Relaxed structures: Fm-3m Pt(111) on P63mc CdSe(11-20)

15 cells of Pt(111) on 2 of CdSe(11-20), with [13-4] along [1-101]; the film is strained by +3.7% and +1.3% in the plane and −3.0% along its normal. The learned potential PET-MAD placed the film on the substrate, for up to three pairs of terminations. DFT then relaxed up to 6 Å on each side of the interface, with the rest of the substrate held and the rest of the film rigid, and the same atoms of each slab alone.

The interface (Cd44Pt90Se44), relaxed in r2SCAN+rVV10:
178
Lattice="7.0487 7.4971 0 -7.0487 7.4971 0 0 0 50.4" pbc="T T F"
Se 0.739 2.359 7.692
Se -2.785 5.131 7.692
Se 4.264 5.131 7.692
Se 0.739 9.856 7.692
Cd -0.38 4.565 8.387
Cd -3.907 10.423 8.389
Cd 3.142 10.423 8.389
Cd -0.38 12.062 8.387
Cd -0.022 1.241 9.934
Cd -3.549 6.252 9.933
Cd 3.5 6.252 9.933
Cd -0.022 8.738 9.934
Se 0.823 6.218 10.027
Se -2.7 8.772 10.028
Se 4.348 8.772 10.028
Se 0.823 13.715 10.027
Se 0.837 2.482 12.141
Se -2.688 5.013 12.142
Se 4.361 5.013 12.142
Se 0.837 9.98 12.141
Cd -0.031 4.984 12.209
Cd -3.556 10.008 12.208
Cd 3.493 10.008 12.208
Cd -0.031 12.481 12.209
Cd -0.002 1.25 14.329
Cd -3.526 6.248 14.329
Se 0.87 6.248 14.329
Cd 3.523 6.248 14.329
Se -2.654 8.747 14.329
Cd -0.002 8.747 14.329
Se 4.394 8.747 14.329
Se 0.87 13.745 14.329
Se 0.87 2.499 16.493
Se -2.654 4.998 16.493
Cd -0.002 4.998 16.493
Se 4.394 4.998 16.493
Cd -3.526 9.996 16.493
Se 0.87 9.996 16.493
Cd 3.523 9.996 16.493
Cd -0.002 12.495 16.493
Cd -0.002 1.25 18.657
Cd -3.526 6.248 18.657
Se 0.87 6.248 18.657
Cd 3.523 6.248 18.657
Se -2.654 8.747 18.657
Cd -0.002 8.747 18.657
Se 4.394 8.747 18.657
Se 0.87 13.745 18.657
Se 0.87 2.499 20.821
Se -2.654 4.998 20.821
Cd -0.002 4.998 20.821
Se 4.394 4.998 20.821
Cd -3.526 9.996 20.821
Se 0.87 9.996 20.821
Cd 3.523 9.996 20.821
Cd -0.002 12.495 20.821
Cd -0.002 1.25 22.985
Cd -3.526 6.248 22.985
Se 0.87 6.248 22.985
Cd 3.523 6.248 22.985
Se -2.654 8.747 22.985
Cd -0.002 8.747 22.985
Se 4.394 8.747 22.985
Se 0.87 13.745 22.985
Cd -0.127 12.351 25.002
Se 0.867 2.486 25.126
Cd 0.008 4.971 25.125
Cd -3.534 9.989 25.142
Cd 3.464 10.109 25.054
Se 4.314 5.016 25.198
Se -2.64 5.066 25.208
Se 0.839 9.925 25.191
Se 0.953 13.653 27.032
Cd -0.152 1.038 27.104
Se 4.273 8.711 27.153
Se 0.808 6.204 27.324
Cd -3.475 6.475 27.307
Cd 3.445 6.192 27.447
Cd 0.014 8.713 27.427
Se -2.61 8.944 27.38
Se 0.788 2.284 29.188
Cd 3.935 9.601 29.531
Cd -3.6 10.209 29.514
Cd 0.559 13.2 29.51
Cd 0.457 4.963 29.597
Se 4.723 5.538 29.764
Se 0.692 9.817 29.826
Se -3.343 5.651 29.977
Pt 0.736 1.588 31.554
Pt -3.46 3.818 31.607
Pt -4.954 6.59 31.587
Pt 2.151 8.888 31.571
Pt -0.69 8.957 31.642
Pt -2.14 11.332 31.619
Pt -1.927 6.533 31.688
Pt 3.499 6.49 31.667
Pt 0.718 11.531 31.66
Pt -0.716 14.067 31.704
Pt -0.697 3.977 31.821
Pt 2.132 4.031 31.76
Pt 0.773 6.516 31.751
Pt -3.509 8.888 31.812
Pt 5.053 8.92 31.812
Pt -6.28 7.363 33.813
Pt 2.143 2.346 33.94
Pt 3.584 4.852 33.948
Pt -3.504 7.255 33.944
Pt -0.709 7.374 33.907
Pt 2.221 7.385 33.888
Pt 0.751 9.836 33.91
Pt -2.079 9.871 33.895
Pt 3.558 9.874 33.881
Pt -0.663 12.326 33.9
Pt 2.133 12.333 33.877
Pt -0.633 2.328 33.973
Pt -2.117 4.837 33.954
Pt 0.737 4.88 33.978
Pt 4.999 7.299 33.984
Pt -0.631 0.678 36.111
Pt -2.077 3.178 36.118
Pt 0.754 3.21 36.118
Pt -3.508 5.669 36.115
Pt -0.684 5.719 36.115
Pt 2.163 5.727 36.106
Pt 4.989 5.67 36.12
Pt -4.909 8.178 36.087
Pt -2.088 8.21 36.095
Pt 0.745 8.182 36.091
Pt 3.571 8.214 36.1
Pt -3.484 10.687 36.116
Pt -0.661 10.68 36.097
Pt 2.147 10.68 36.096
Pt 0.742 13.199 36.092
Pt 0.743 1.544 38.278
Pt -3.486 4.043 38.278
Pt -0.667 4.043 38.278
Pt 2.153 4.043 38.278
Pt -4.896 6.542 38.278
Pt -2.077 6.542 38.278
Pt 0.743 6.542 38.278
Pt 3.562 6.542 38.278
Pt -3.486 9.041 38.278
Pt -0.667 9.041 38.278
Pt 2.153 9.041 38.278
Pt 4.972 9.041 38.278
Pt -2.077 11.54 38.278
Pt 0.743 11.54 38.278
Pt -0.667 14.039 38.278
Pt -0.664 2.391 40.456
Pt 2.155 2.391 40.456
Pt -2.074 4.89 40.456
Pt 0.746 4.89 40.456
Pt 3.565 4.89 40.456
Pt -6.303 7.389 40.456
Pt -3.484 7.389 40.456
Pt -0.664 7.389 40.456
Pt 2.155 7.389 40.456
Pt 4.975 7.389 40.456
Pt -2.074 9.888 40.456
Pt 0.745 9.888 40.456
Pt 3.565 9.888 40.456
Pt -0.664 12.387 40.456
Pt 2.155 12.387 40.456
Pt -0.66 0.739 42.673
Pt -2.07 3.238 42.673
Pt 0.749 3.238 42.673
Pt -3.48 5.737 42.673
Pt -0.66 5.737 42.673
Pt 2.159 5.737 42.673
Pt 4.979 5.737 42.673
Pt -4.889 8.236 42.673
Pt -2.07 8.236 42.673
Pt 0.749 8.236 42.673
Pt 3.569 8.236 42.673
Pt -3.48 10.735 42.673
Pt -0.66 10.735 42.673
Pt 2.159 10.735 42.673
Pt 0.749 13.234 42.673

The strained slab of Fm-3m Pt(111) alone (Pt90), relaxed in r2SCAN+rVV10:
90
Lattice="7.0487 7.4971 0 -7.0487 7.4971 0 0 0 24" pbc="T T F"
Pt 0.742 1.486 6.542
Pt -3.488 3.99 6.541
Pt -0.668 3.983 6.542
Pt 2.152 3.986 6.542
Pt -4.897 6.487 6.541
Pt -2.077 6.483 6.541
Pt 0.742 6.483 6.542
Pt 3.561 6.487 6.542
Pt -3.487 8.982 6.541
Pt -0.668 8.981 6.543
Pt 2.151 8.986 6.542
Pt 4.97 8.986 6.542
Pt -2.078 11.483 6.543
Pt 0.741 11.483 6.543
Pt -0.668 13.983 6.542
Pt -0.668 2.326 8.763
Pt 2.151 2.327 8.761
Pt -2.078 4.825 8.762
Pt 0.741 4.825 8.762
Pt 3.559 4.829 8.761
Pt -6.308 7.324 8.762
Pt -3.488 7.326 8.762
Pt -0.669 7.324 8.762
Pt 2.149 7.328 8.761
Pt 4.969 7.327 8.761
Pt -2.079 9.825 8.761
Pt 0.739 9.825 8.762
Pt 3.559 9.828 8.761
Pt -0.67 12.324 8.762
Pt 2.15 12.325 8.762
Pt -2.08 3.176 10.927
Pt 0.74 3.176 10.927
Pt -3.49 5.676 10.926
Pt -0.67 5.675 10.927
Pt 2.148 5.677 10.926
Pt 4.968 5.677 10.926
Pt -4.899 8.175 10.926
Pt -2.08 8.175 10.926
Pt 0.739 8.175 10.927
Pt 3.558 8.176 10.926
Pt 6.378 8.174 10.927
Pt -3.49 10.675 10.926
Pt -0.671 10.674 10.927
Pt 2.149 10.674 10.927
Pt 0.739 13.172 10.927
Pt 0.739 1.522 13.092
Pt -3.49 4.021 13.092
Pt -0.67 4.021 13.092
Pt 2.149 4.021 13.092
Pt -4.9 6.52 13.092
Pt -2.08 6.52 13.092
Pt 0.739 6.52 13.092
Pt 3.559 6.52 13.092
Pt -3.49 9.019 13.092
Pt -0.67 9.019 13.092
Pt 2.149 9.019 13.092
Pt 4.968 9.019 13.092
Pt -2.08 11.518 13.092
Pt 0.739 11.518 13.092
Pt -0.67 14.017 13.092
Pt -0.668 2.369 15.269
Pt 2.152 2.369 15.269
Pt -2.078 4.868 15.269
Pt 0.742 4.868 15.269
Pt 3.561 4.868 15.269
Pt -6.307 7.367 15.269
Pt -3.487 7.367 15.269
Pt -0.668 7.367 15.269
Pt 2.152 7.367 15.269
Pt 4.971 7.367 15.269
Pt -2.078 9.866 15.269
Pt 0.742 9.866 15.269
Pt 3.561 9.866 15.269
Pt -0.668 12.365 15.269
Pt 2.152 12.365 15.269
Pt -0.664 0.717 17.486
Pt -2.074 3.216 17.486
Pt 0.746 3.216 17.486
Pt -3.483 5.715 17.486
Pt -0.664 5.715 17.486
Pt 2.155 5.715 17.486
Pt 4.975 5.715 17.486
Pt -4.893 8.214 17.486
Pt -2.074 8.214 17.486
Pt 0.746 8.214 17.486
Pt 3.565 8.214 17.486
Pt -3.483 10.713 17.486
Pt -0.664 10.713 17.486
Pt 2.156 10.713 17.486
Pt 0.746 13.212 17.486
